Relaxed structures from a DFT study of P substituting for Ni at the Σ7 (321)[-111] symmetric tilt grain boundary in CsCl-type NiAl

They can include metastable forms and reference structures, such as a clean host or a free molecule. Learned potentials proposed many of the starting structures, and made any amorphous part.

A periodic cell (Al102Ni101P), relaxed in r2SCAN with the first 30 atoms held:
204
Lattice="8.267 -6.1864 0 6.6136 6.1864 0 0 0 26.4882" pbc="T T T"
Ni 4.889 -1.065 0.619
Ni 9.85 -1.065 0.619
Al 2.415 -1.02 0.623
Al 7.375 -1.02 0.623
Al 12.336 -1.02 0.623
Ni 6.543 5.121 0.619
Al 7.396 -4.945 1.087
Al 4.09 1.241 1.087
Al 9.05 1.241 1.087
Ni 1.607 1.285 1.193
Ni 6.567 1.285 1.193
Ni 11.527 1.285 1.193
Al 2.444 1.019 24.663
Al 7.404 1.019 24.663
Al 12.364 1.019 24.663
Ni 3.351 -1.249 24.97
Al 5.839 -1.201 24.968
Ni 8.311 -1.249 24.97
Al 10.8 -1.201 24.968
Ni 13.272 -1.249 24.97
Al 7.493 4.985 24.968
Ni 8.145 -5.233 25.117
Ni 4.839 0.953 25.117
Ni 9.799 0.953 25.117
Ni 6.596 -3.211 26.038
Al 9.125 -3.242 26.006
Al 5.818 2.944 26.006
Al 10.779 2.944 26.006
Ni 3.29 2.975 26.038
Ni 8.25 2.975 26.038
Ni 6.423 -2.782 2.058
Ni 11.387 -2.784 2.066
Al 3.987 -2.744 2.129
Al 8.949 -2.746 2.129
Al 5.644 3.441 2.134
Ni 8.08 3.403 2.062
Al 0.763 -0.505 2.794
Ni 3.259 -0.47 2.772
Al 5.723 -0.501 2.789
Ni 8.22 -0.469 2.766
Al 10.684 -0.504 2.787
Ni 13.181 -0.471 2.768
Ni 8.133 -4.515 3.514
Al 2.361 1.668 3.547
Ni 4.831 1.671 3.521
Al 7.322 1.674 3.547
Ni 9.792 1.672 3.516
Al 12.282 1.673 3.54
Ni 4.865 -2.292 4.342
Al 7.332 -2.285 4.298
Ni 9.827 -2.295 4.343
Al 12.295 -2.289 4.309
Al 8.986 3.897 4.308
Ni 6.52 3.89 4.356
Ni 11.483 -0.076 5.05
Ni 1.567 -0.087 5.071
Al 4.043 -0.082 5.085
Ni 6.523 -0.078 5.058
Al 8.999 -0.082 5.068
Al 13.962 -0.086 5.08
Ni 6.513 -4.06 5.825
Al 8.988 -4.076 5.828
Ni 3.202 2.119 5.84
Ni 8.169 2.121 5.842
Al 10.643 2.117 5.838
Al 5.684 2.113 5.855
Ni 3.231 -1.868 6.6
Ni 8.192 -1.867 6.583
Al 5.702 -1.845 6.603
Al 10.663 -1.85 6.605
Ni 4.874 4.318 6.6
Al 7.357 4.328 6.624
Al 2.364 0.35 7.344
Al 7.314 0.357 7.329
Al 12.283 0.366 7.321
Ni 8.15 -5.837 7.374
Ni 4.828 0.338 7.397
Ni 9.779 0.348 7.353
Al 7.334 -3.627 8.1
Ni 9.802 -3.612 8.134
Al 4.032 2.552 8.118
Al 8.992 2.569 8.128
Ni 4.862 -3.569 8.154
Ni 6.523 2.58 8.204
Ni 6.587 -1.433 8.864
Al 9.027 -1.397 8.915
Ni 11.553 -1.413 8.86
Al 5.728 4.791 8.898
Ni 8.249 4.761 8.899
Al 4.066 -1.399 8.964
Al 8.954 -5.475 9.64
Al 5.632 0.722 9.646
Ni 3.118 0.781 9.605
Ni 8.061 0.796 9.579
Al 10.609 0.773 9.559
Ni 13.038 0.827 9.58
Ni 8.155 -3.193 10.36
Al 10.66 -3.085 10.384
Ni 4.874 3.02 10.382
Ni 9.841 3.006 10.418
Al 5.682 -3.067 10.471
Al 7.345 3.176 10.504
Al 12.53 -1.002 11.233
Al 7.374 -1.021 11.267
Al 2.494 -0.987 11.416
Al 7.368 -4.978 11.738
Al 8.976 1.204 11.702
Ni 11.476 1.185 11.749
Ni 1.59 1.326 11.736
Ni 6.562 1.252 11.748
Al 4.053 1.27 11.757
Ni 5.026 -0.915 11.953
Ni 6.744 5.278 12.027
P 10.301 -0.728 12.409
Al 8.978 -2.888 12.739
Ni 11.474 -2.755 12.737
Al 4.072 -2.948 12.766
Ni 6.61 -2.928 12.757
Ni 8.252 3.224 12.8
Al 5.685 3.264 12.783
Ni 8.349 -5.121 13.885
Ni 5.052 1.027 13.883
Al 7.506 1.036 13.898
Ni 10.005 0.977 13.897
Al 2.554 1.055 13.87
Al 12.506 1.052 13.915
Ni 3.385 -1.267 14.447
Al 5.864 -1.249 14.359
Al 7.522 4.944 14.387
Ni 13.337 -1.264 14.539
Ni 8.354 -1.249 14.591
Al 10.884 -1.275 14.678
Ni 6.829 -3.381 15.343
Ni 3.543 2.766 15.323
Ni 8.502 2.775 15.331
Al 9.263 -3.43 15.399
Al 5.968 2.739 15.401
Al 10.919 2.755 15.401
Ni 1.743 0.492 16.035
Al 4.227 0.505 16.061
Ni 6.694 0.465 16.056
Al 9.193 0.525 16.122
Ni 11.688 0.521 16.097
Al 14.163 0.527 16.083
Al 2.618 -1.663 16.812
Ni 5.108 -1.662 16.797
Ni 6.768 4.521 16.797
Al 7.567 -1.669 16.872
Ni 10.042 -1.685 16.892
Al 12.55 -1.673 16.863
Al 5.918 -3.871 17.605
Ni 8.386 -3.878 17.639
Al 2.611 2.286 17.592
Ni 5.076 2.291 17.625
Al 7.567 2.298 17.586
Ni 10.037 2.317 17.633
Ni 3.416 0.084 18.335
Al 0.94 0.09 18.354
Al 5.893 0.087 18.365
Ni 8.366 0.093 18.37
Al 10.857 0.098 18.383
Ni 13.341 0.104 18.35
Al 4.242 -2.103 19.132
Ni 11.674 -2.124 19.132
Al 5.898 4.079 19.126
Ni 8.373 4.072 19.113
Ni 6.713 -2.117 19.154
Al 9.196 -2.109 19.166
Al 7.527 -4.327 19.91
Ni 9.997 -4.319 19.883
Al 4.22 1.853 19.898
Ni 6.693 1.873 19.872
Al 9.18 1.865 19.905
Ni 11.651 1.884 19.886
Al 2.607 -0.351 20.606
Al 7.565 -0.344 20.624
Al 12.527 -0.348 20.612
Ni 5.099 -0.34 20.664
Ni 10.061 -0.329 20.674
Ni 6.754 5.85 20.654
Al 5.879 -2.554 21.422
Al 10.841 -2.556 21.414
Ni 5.053 3.592 21.444
Al 7.534 3.632 21.402
Ni 8.36 -2.595 21.469
Ni 10.015 3.596 21.458
Ni 6.622 -4.758 22.178
Al 9.142 -4.793 22.232
Ni 3.315 1.428 22.171
Al 5.836 1.4 22.225
Ni 8.276 1.434 22.175
Al 10.796 1.401 22.234
Ni 1.845 -0.781 22.85
Ni 6.805 -0.773 22.858
Ni 11.766 -0.775 22.854
Al 4.267 -0.72 22.888
Al 9.228 -0.72 22.892
Al 5.92 5.459 22.883
Al 7.483 -3.128 23.742
Ni 4.997 -3.027 23.672
Ni 9.958 -3.028 23.667
Al 4.178 3.06 23.735
Al 9.136 3.061 23.739
Ni 6.653 3.161 23.663

A periodic cell (Al102Ni101P), relaxed in r2SCAN with the first 30 atoms held:
204
Lattice="8.267 -6.1864 0 6.6136 6.1864 0 0 0 26.4882" pbc="T T T"
Ni 4.889 -1.065 0.619
Ni 9.85 -1.065 0.619
Al 2.415 -1.02 0.623
Al 7.375 -1.02 0.623
Al 12.336 -1.02 0.623
Ni 6.543 5.121 0.619
Al 7.396 -4.945 1.087
Al 4.09 1.241 1.087
Al 9.05 1.241 1.087
Ni 1.607 1.285 1.193
Ni 6.567 1.285 1.193
Ni 11.527 1.285 1.193
Al 2.444 1.019 24.663
Al 7.404 1.019 24.663
Al 12.364 1.019 24.663
Ni 3.351 -1.249 24.97
Al 5.839 -1.201 24.968
Ni 8.311 -1.249 24.97
Al 10.8 -1.201 24.968
Ni 13.272 -1.249 24.97
Al 7.493 4.985 24.968
Ni 8.145 -5.233 25.117
Ni 4.839 0.953 25.117
Ni 9.799 0.953 25.117
Ni 6.596 -3.211 26.038
Al 9.125 -3.242 26.006
Al 5.818 2.944 26.006
Al 10.779 2.944 26.006
Ni 3.29 2.975 26.038
Ni 8.25 2.975 26.038
Ni 6.426 -2.78 2.061
Ni 11.388 -2.781 2.066
Al 3.99 -2.744 2.13
Al 8.953 -2.743 2.131
Al 5.646 3.44 2.133
Ni 8.081 3.403 2.062
Al 0.765 -0.504 2.79
Ni 3.261 -0.469 2.774
Al 5.726 -0.499 2.794
Ni 8.223 -0.466 2.768
Al 10.687 -0.502 2.791
Ni 13.182 -0.472 2.772
Ni 8.136 -4.513 3.511
Al 2.366 1.672 3.547
Ni 4.834 1.674 3.529
Ni 9.796 1.673 3.516
Al 12.286 1.674 3.544
Al 7.326 1.673 3.552
Ni 4.87 -2.292 4.347
Al 7.337 -2.284 4.302
Ni 9.833 -2.29 4.348
Al 12.301 -2.287 4.31
Al 8.992 3.895 4.309
Ni 6.531 3.89 4.351
Ni 1.573 -0.091 5.059
Al 4.05 -0.081 5.087
Ni 6.532 -0.077 5.072
Al 9.006 -0.077 5.076
Ni 11.495 -0.078 5.06
Al 13.97 -0.081 5.08
Ni 6.52 -4.06 5.835
Al 8.992 -4.078 5.82
Ni 3.215 2.125 5.841
Al 10.652 2.118 5.842
Al 5.693 2.12 5.859
Ni 8.172 2.127 5.853
Ni 3.237 -1.876 6.598
Ni 8.199 -1.866 6.584
Al 5.71 -1.847 6.609
Al 10.675 -1.841 6.614
Ni 4.884 4.337 6.596
Al 7.362 4.333 6.625
Al 2.371 0.345 7.327
Al 12.289 0.368 7.335
Ni 8.151 -5.837 7.382
Ni 4.842 0.345 7.397
Al 7.332 0.363 7.351
Ni 9.797 0.362 7.36
Al 7.348 -3.619 8.12
Ni 9.813 -3.617 8.098
Al 4.047 2.564 8.115
Al 8.996 2.561 8.145
Ni 4.868 -3.574 8.171
Ni 6.524 2.605 8.199
Al 4.076 -1.398 8.948
Ni 6.586 -1.431 8.865
Al 9.04 -1.4 8.902
Ni 11.558 -1.403 8.904
Al 5.735 4.807 8.936
Ni 8.252 4.766 8.897
Al 8.959 -5.447 9.629
Al 5.66 0.725 9.642
Ni 3.126 0.764 9.581
Ni 8.098 0.75 9.631
Al 10.615 0.778 9.589
Ni 13.04 0.831 9.588
Al 10.677 -3.155 10.319
Ni 8.199 -3.131 10.393
Ni 4.909 3.028 10.374
Ni 9.849 3.037 10.418
Al 5.705 -3.043 10.492
Al 7.381 3.151 10.496
Al 7.386 -0.999 11.333
Ni 9.954 -1.009 11.252
Al 12.459 -0.962 11.296
Al 2.495 -0.991 11.391
Al 7.374 -4.954 11.733
Ni 11.47 1.235 11.746
Ni 1.589 1.295 11.729
Al 4.058 1.251 11.729
Ni 6.555 1.274 11.748
Al 9.03 1.184 11.756
Ni 5.059 -0.886 12.007
Ni 6.744 5.28 11.997
Ni 11.469 -2.77 12.543
Al 9.024 -2.831 12.721
Al 5.728 3.265 12.727
Al 4.089 -2.892 12.765
Ni 6.627 -2.921 12.793
Ni 8.264 3.227 12.82
Ni 8.356 -5.047 13.884
Al 2.504 0.949 13.851
Ni 5.029 1.048 13.91
Al 7.494 1.024 13.9
Al 12.466 1.142 13.883
Ni 9.934 1.283 13.914
Al 10.677 -0.955 13.964
Ni 13.196 -1.205 14.337
Al 5.852 -1.246 14.392
Al 7.449 4.941 14.386
Ni 3.359 -1.243 14.504
Ni 8.339 -1.279 14.572
P 3.827 2.98 14.573
Ni 6.827 -3.381 15.347
Al 9.303 -3.397 15.38
Ni 8.458 2.829 15.369
Al 10.917 2.796 15.433
Al 6.027 2.72 15.466
Ni 11.596 0.413 15.972
Ni 1.67 0.455 16.047
Al 14.09 0.493 16.035
Al 4.201 0.524 16.089
Ni 6.662 0.458 16.075
Al 9.157 0.531 16.07
Al 12.474 -1.743 16.737
Ni 5.089 -1.663 16.831
Ni 6.736 4.518 16.833
Al 2.595 -1.652 16.856
Al 7.539 -1.674 16.867
Ni 9.983 -1.637 16.869
Al 5.902 -3.916 17.572
Ni 8.386 -3.887 17.588
Al 2.592 2.302 17.569
Al 7.562 2.294 17.632
Ni 10.019 2.319 17.631
Ni 5.097 2.29 17.713
Ni 3.396 0.129 18.329
Ni 8.374 0.081 18.341
Al 10.852 0.098 18.333
Ni 13.318 0.052 18.302
Al 0.91 0.09 18.365
Al 5.887 0.081 18.386
Al 4.23 -2.096 19.132
Ni 6.698 -2.14 19.137
Al 9.181 -2.118 19.139
Ni 11.663 -2.128 19.069
Al 5.888 4.076 19.143
Ni 8.367 4.081 19.147
Al 7.515 -4.345 19.875
Ni 9.983 -4.317 19.871
Al 4.205 1.861 19.925
Ni 6.68 1.857 19.903
Al 9.172 1.857 19.904
Ni 11.643 1.873 19.855
Al 7.56 -0.358 20.613
Al 12.514 -0.356 20.588
Al 2.597 -0.337 20.61
Ni 10.059 -0.341 20.64
Ni 5.087 -0.339 20.677
Ni 6.74 5.846 20.666
Al 5.87 -2.563 21.408
Ni 8.351 -2.601 21.447
Al 10.834 -2.553 21.393
Al 7.524 3.632 21.418
Ni 10.003 3.606 21.441
Ni 5.044 3.6 21.462
Ni 6.614 -4.762 22.155
Al 9.134 -4.788 22.225
Ni 3.307 1.434 22.183
Al 5.825 1.395 22.244
Ni 8.255 1.435 22.157
Al 10.787 1.4 22.213
Ni 11.758 -0.774 22.846
Ni 1.839 -0.773 22.854
Ni 6.802 -0.786 22.855
Al 4.26 -0.727 22.89
Al 9.222 -0.719 22.878
Al 5.912 5.469 22.889
Al 7.48 -3.131 23.734
Ni 4.995 -3.032 23.664
Ni 9.955 -3.025 23.66
Al 4.171 3.066 23.739
Al 9.133 3.056 23.733
Ni 6.647 3.16 23.673

A periodic cell (Al102Ni101P), relaxed in r2SCAN with the first 30 atoms held:
204
Lattice="8.267 -6.1864 0 6.6136 6.1864 0 0 0 26.4882" pbc="T T T"
Ni 4.889 -1.065 0.619
Ni 9.85 -1.065 0.619
Al 2.415 -1.02 0.623
Al 7.375 -1.02 0.623
Al 12.336 -1.02 0.623
Ni 6.543 5.121 0.619
Al 7.396 -4.945 1.087
Al 4.09 1.241 1.087
Al 9.05 1.241 1.087
Ni 1.607 1.285 1.193
Ni 6.567 1.285 1.193
Ni 11.527 1.285 1.193
Al 2.444 1.019 24.663
Al 7.404 1.019 24.663
Al 12.364 1.019 24.663
Ni 3.351 -1.249 24.97
Al 5.839 -1.201 24.968
Ni 8.311 -1.249 24.97
Al 10.8 -1.201 24.968
Ni 13.272 -1.249 24.97
Al 7.493 4.985 24.968
Ni 8.145 -5.233 25.117
Ni 4.839 0.953 25.117
Ni 9.799 0.953 25.117
Ni 6.596 -3.211 26.038
Al 9.125 -3.242 26.006
Al 5.818 2.944 26.006
Al 10.779 2.944 26.006
Ni 3.29 2.975 26.038
Ni 8.25 2.975 26.038
Ni 6.426 -2.784 2.061
Ni 11.387 -2.784 2.063
Al 3.991 -2.747 2.132
Al 8.951 -2.747 2.127
Al 5.648 3.44 2.136
Ni 8.083 3.403 2.071
Al 0.766 -0.507 2.794
Ni 3.261 -0.477 2.774
Al 5.726 -0.505 2.792
Ni 8.222 -0.471 2.771
Al 10.685 -0.504 2.791
Ni 13.182 -0.471 2.766
Ni 8.141 -4.517 3.514
Al 2.365 1.667 3.547
Ni 4.83 1.667 3.518
Ni 9.795 1.672 3.524
Al 12.286 1.669 3.544
Al 7.326 1.668 3.554
Ni 4.881 -2.303 4.346
Al 7.339 -2.292 4.303
Ni 9.829 -2.296 4.341
Al 12.298 -2.293 4.306
Al 8.995 3.893 4.319
Ni 6.528 3.886 4.362
Ni 1.57 -0.089 5.068
Al 4.045 -0.093 5.083
Ni 6.529 -0.095 5.065
Al 9.007 -0.083 5.083
Ni 11.488 -0.08 5.058
Al 13.964 -0.088 5.07
Ni 6.519 -4.064 5.835
Al 8.998 -4.076 5.835
Ni 3.21 2.113 5.841
Al 5.687 2.1 5.836
Ni 8.176 2.124 5.858
Al 10.651 2.115 5.856
Ni 3.235 -1.869 6.609
Al 5.708 -1.863 6.624
Ni 8.197 -1.88 6.588
Al 10.669 -1.854 6.595
Ni 4.897 4.312 6.591
Al 7.372 4.335 6.643
Ni 8.129 -5.831 7.346
Al 2.36 0.34 7.344
Al 7.33 0.337 7.333
Al 12.286 0.355 7.328
Ni 4.835 0.325 7.385
Ni 9.795 0.345 7.388
Al 7.347 -3.628 8.128
Al 4.045 2.544 8.113
Ni 6.513 2.553 8.136
Al 9.003 2.565 8.141
Ni 4.875 -3.592 8.193
Ni 9.833 -3.586 8.154
Ni 11.55 -1.449 8.836
Ni 6.605 -1.438 8.896
Al 9.042 -1.405 8.933
Al 5.736 4.772 8.907
Al 4.072 -1.4 8.961
Ni 8.241 4.769 8.998
Al 8.956 -5.413 9.564
Al 5.661 0.709 9.621
Al 10.615 0.717 9.621
Ni 3.129 0.802 9.581
Ni 8.089 0.754 9.588
Ni 13.039 0.77 9.586
Ni 8.223 -3.147 10.403
Ni 4.9 3.001 10.379
Al 7.406 3.013 10.415
Ni 9.881 3.003 10.406
Al 10.678 -3.071 10.463
Al 5.732 -3.035 10.494
Al 12.324 -1.022 11.243
Ni 6.643 5.184 11.231
Al 2.522 -1.042 11.427
Al 7.491 -1.028 11.423
Al 7.376 -4.961 11.706
Ni 1.579 1.212 11.697
Al 4.071 1.17 11.714
Ni 6.578 1.213 11.725
Al 9.05 1.186 11.741
Ni 11.517 1.267 11.712
Ni 10.056 -0.956 12.036
Ni 5.101 -0.942 11.99
Al 5.752 3.192 12.678
Al 4.08 -2.956 12.764
Ni 6.627 -2.967 12.81
Al 9.067 -2.96 12.768
Ni 11.56 -3.027 12.759
Ni 8.245 3.226 12.784
P 13.896 -0.706 13.276
Ni 8.377 -5.039 13.914
Al 2.55 1.041 13.868
Al 7.51 1.022 13.874
Ni 10.017 1.017 13.898
Ni 5.029 1.144 13.876
Al 12.423 1.113 13.904
Ni 3.374 -1.265 14.392
Ni 8.339 -1.271 14.444
Al 10.881 -1.274 14.388
Al 5.852 -1.224 14.369
Al 7.585 4.93 14.537
Ni 8.432 2.774 15.322
Ni 6.797 -3.405 15.365
Al 9.245 -3.397 15.425
Ni 3.471 2.748 15.379
Al 5.922 2.777 15.413
Al 10.866 2.775 15.403
Ni 6.675 0.495 16.037
Ni 1.728 0.524 16.064
Al 4.215 0.502 16.053
Al 9.161 0.511 16.066
Ni 11.622 0.533 16.084
Al 14.137 0.54 16.116
Al 2.617 -1.657 16.822
Ni 5.106 -1.659 16.786
Al 7.574 -1.649 16.816
Ni 10.093 -1.646 16.788
Al 12.543 -1.647 16.792
Ni 6.769 4.525 16.859
Al 5.89 -3.867 17.605
Al 2.584 2.309 17.611
Ni 5.045 2.312 17.63
Al 7.544 2.292 17.592
Ni 10.012 2.303 17.619
Ni 8.357 -3.856 17.652
Ni 3.408 0.099 18.332
Al 5.882 0.096 18.349
Ni 8.357 0.094 18.343
Ni 13.3 0.09 18.342
Al 0.924 0.107 18.374
Al 10.835 0.099 18.369
Al 4.236 -2.099 19.12
Ni 6.72 -2.106 19.13
Al 9.2 -2.09 19.128
Ni 11.676 -2.107 19.12
Al 5.884 4.086 19.139
Ni 8.362 4.069 19.105
Al 7.511 -4.325 19.904
Ni 9.979 -4.298 19.885
Al 4.205 1.864 19.901
Ni 6.67 1.876 19.879
Al 9.166 1.863 19.897
Ni 11.64 1.88 19.882
Al 2.596 -0.343 20.603
Al 7.558 -0.34 20.61
Al 12.518 -0.343 20.613
Ni 5.091 -0.332 20.652
Ni 10.05 -0.328 20.665
Ni 6.743 5.86 20.67
Al 5.872 -2.55 21.406
Al 10.836 -2.547 21.408
Al 7.528 3.638 21.403
Ni 10.003 3.601 21.438
Ni 8.355 -2.586 21.454
Ni 5.051 3.597 21.453
Ni 6.615 -4.752 22.172
Al 9.136 -4.785 22.231
Ni 3.307 1.434 22.167
Al 5.827 1.399 22.229
Ni 8.267 1.436 22.17
Al 10.789 1.406 22.227
Ni 1.842 -0.773 22.853
Ni 6.801 -0.775 22.852
Ni 11.76 -0.773 22.853
Al 4.261 -0.722 22.882
Al 9.223 -0.716 22.889
Al 5.916 5.468 22.889
Al 7.481 -3.125 23.738
Ni 4.998 -3.026 23.664
Ni 9.956 -3.025 23.665
Al 4.174 3.061 23.736
Al 9.136 3.064 23.734
Ni 6.651 3.16 23.663

A periodic cell (Al102Ni101P), relaxed in r2SCAN with the first 30 atoms held:
204
Lattice="8.267 -6.1864 0 6.6136 6.1864 0 0 0 26.4882" pbc="T T T"
Ni 4.889 -1.065 0.619
Ni 9.85 -1.065 0.619
Al 2.415 -1.02 0.623
Al 7.375 -1.02 0.623
Al 12.336 -1.02 0.623
Ni 6.543 5.121 0.619
Al 7.396 -4.945 1.087
Al 4.09 1.241 1.087
Al 9.05 1.241 1.087
Ni 1.607 1.285 1.193
Ni 6.567 1.285 1.193
Ni 11.527 1.285 1.193
Al 2.444 1.019 24.663
Al 7.404 1.019 24.663
Al 12.364 1.019 24.663
Ni 3.351 -1.249 24.97
Al 5.839 -1.201 24.968
Ni 8.311 -1.249 24.97
Al 10.8 -1.201 24.968
Ni 13.272 -1.249 24.97
Al 7.493 4.985 24.968
Ni 8.145 -5.233 25.117
Ni 4.839 0.953 25.117
Ni 9.799 0.953 25.117
Ni 6.596 -3.211 26.038
Al 9.125 -3.242 26.006
Al 5.818 2.944 26.006
Al 10.779 2.944 26.006
Ni 3.29 2.975 26.038
Ni 8.25 2.975 26.038
Ni 11.39 -2.782 2.05
Ni 6.44 -2.785 2.062
Al 4.005 -2.749 2.132
Al 8.958 -2.745 2.125
Al 5.657 3.441 2.122
Ni 8.09 3.405 2.066
Al 0.778 -0.503 2.782
Ni 3.275 -0.475 2.764
Al 5.74 -0.51 2.792
Ni 8.234 -0.476 2.772
Al 10.698 -0.5 2.789
Ni 13.196 -0.466 2.762
Ni 8.162 -4.515 3.513
Al 2.384 1.672 3.529
Ni 4.846 1.668 3.497
Al 7.345 1.663 3.539
Ni 9.815 1.667 3.525
Al 12.306 1.67 3.549
Al 7.36 -2.294 4.309
Ni 9.851 -2.295 4.332
Al 12.314 -2.288 4.274
Ni 6.546 3.893 4.332
Al 9.015 3.894 4.299
Ni 4.898 -2.305 4.35
Ni 1.603 -0.075 5.035
Al 4.077 -0.09 5.065
Ni 6.555 -0.096 5.072
Al 9.037 -0.091 5.084
Ni 11.52 -0.086 5.062
Al 13.997 -0.077 5.063
Ni 6.558 -4.068 5.85
Al 9.035 -4.067 5.831
Ni 3.247 2.124 5.803
Al 5.722 2.101 5.797
Ni 8.211 2.112 5.825
Al 10.689 2.106 5.855
Ni 4.917 4.309 6.524
Ni 3.255 -1.864 6.577
Al 5.751 -1.871 6.62
Ni 8.24 -1.883 6.602
Al 10.701 -1.857 6.596
Al 7.405 4.339 6.584
Ni 8.204 -5.807 7.344
Al 7.386 0.329 7.335
Al 12.336 0.347 7.338
Al 2.413 0.363 7.302
Ni 4.902 0.346 7.356
Ni 9.851 0.326 7.397
Al 7.395 -3.632 8.146
Ni 6.564 2.54 8.067
Al 9.052 2.55 8.101
Al 4.096 2.571 8.074
Ni 4.933 -3.626 8.199
Ni 9.88 -3.586 8.167
Al 5.748 4.76 8.759
Ni 11.57 -1.452 8.857
Al 4.143 -1.412 8.852
Ni 6.65 -1.435 8.912
Ni 8.285 4.792 8.872
Al 9.08 -1.413 8.969
Ni 3.252 0.831 9.508
Al 9.079 -5.372 9.627
Al 5.721 0.727 9.618
Al 10.666 0.704 9.648
Ni 13.128 0.743 9.613
Ni 8.148 0.761 9.603
Al 7.446 3.022 10.323
Ni 8.217 -3.154 10.434
Ni 9.923 2.995 10.354
Ni 4.935 3.065 10.357
Al 10.689 -3.125 10.497
Al 5.756 -3.034 10.508
Ni 6.509 5.129 10.941
Al 2.716 -0.986 11.099
Al 12.324 -1.009 11.306
Al 7.481 -0.979 11.436
Al 4.101 1.261 11.694
Ni 6.571 1.347 11.734
Al 7.396 -5.025 11.757
Al 9.037 1.292 11.764
Ni 11.539 1.267 11.755
Ni 9.983 -0.934 11.932
Ni 5.117 -0.888 11.996
P 1.029 -0.336 12.602
Al 9.102 -3.005 12.737
Al 5.749 3.416 12.727
Ni 8.191 3.532 12.73
Ni 6.665 -2.977 12.812
Al 4.071 -2.91 12.765
Ni 11.623 -2.918 12.824
Ni 9.988 1.035 13.888
Al 12.44 1.018 13.909
Al 2.537 1.143 13.871
Ni 4.984 1.087 13.855
Al 7.477 1.081 13.861
Ni 8.297 -5.108 13.977
Ni 8.291 -1.264 14.394
Al 5.811 -1.24 14.37
Al 10.757 -1.238 14.373
Ni 3.332 -1.261 14.49
Ni 13.191 -1.289 14.635
Al 7.422 4.89 14.727
Ni 8.433 2.768 15.329
Ni 6.758 -3.399 15.362
Al 9.193 -3.391 15.408
Ni 3.439 2.803 15.395
Al 5.87 2.754 15.393
Al 10.858 2.755 15.396
Ni 6.636 0.504 16.011
Al 4.174 0.518 16.059
Al 9.125 0.509 16.052
Ni 11.586 0.478 16.072
Al 14.079 0.52 16.145
Ni 1.709 0.557 16.094
Al 2.569 -1.657 16.843
Ni 5.071 -1.66 16.797
Al 7.525 -1.644 16.802
Ni 10.006 -1.65 16.813
Al 12.46 -1.663 16.909
Ni 6.66 4.494 16.929
Al 5.855 -3.883 17.598
Ni 8.326 -3.857 17.645
Al 2.552 2.319 17.626
Ni 5.024 2.306 17.644
Al 7.518 2.287 17.589
Ni 9.984 2.296 17.623
Ni 3.384 0.104 18.343
Al 5.857 0.094 18.347
Ni 8.333 0.087 18.331
Al 0.895 0.105 18.385
Al 10.805 0.095 18.378
Ni 13.283 0.101 18.389
Al 4.203 -2.103 19.12
Ni 6.683 -2.11 19.113
Al 9.16 -2.095 19.141
Ni 8.325 4.065 19.124
Ni 11.628 -2.114 19.173
Al 5.844 4.077 19.184
Al 7.491 -4.315 19.915
Ni 9.958 -4.297 19.898
Al 4.184 1.86 19.915
Ni 6.656 1.867 19.882
Al 9.144 1.857 19.898
Ni 11.616 1.88 19.879
Al 2.576 -0.346 20.609
Ni 5.069 -0.334 20.65
Al 7.536 -0.346 20.606
Al 12.493 -0.34 20.634
Ni 10.028 -0.334 20.674
Ni 6.725 5.866 20.679
Al 5.856 -2.55 21.404
Al 10.813 -2.551 21.434
Al 7.51 3.633 21.412
Ni 9.99 3.594 21.441
Ni 8.336 -2.587 21.462
Ni 5.026 3.59 21.476
Al 9.122 -4.784 22.243
Ni 6.602 -4.749 22.182
Ni 3.295 1.429 22.181
Al 5.816 1.394 22.233
Ni 8.256 1.431 22.171
Al 10.775 1.403 22.231
Ni 1.832 -0.775 22.854
Ni 6.79 -0.778 22.85
Ni 11.751 -0.768 22.865
Al 4.252 -0.728 22.882
Al 9.211 -0.717 22.893
Al 5.907 5.466 22.893
Al 7.472 -3.123 23.742
Ni 4.99 -3.026 23.666
Ni 9.947 -3.03 23.678
Al 4.166 3.058 23.745
Al 9.128 3.063 23.735
Ni 6.642 3.157 23.668
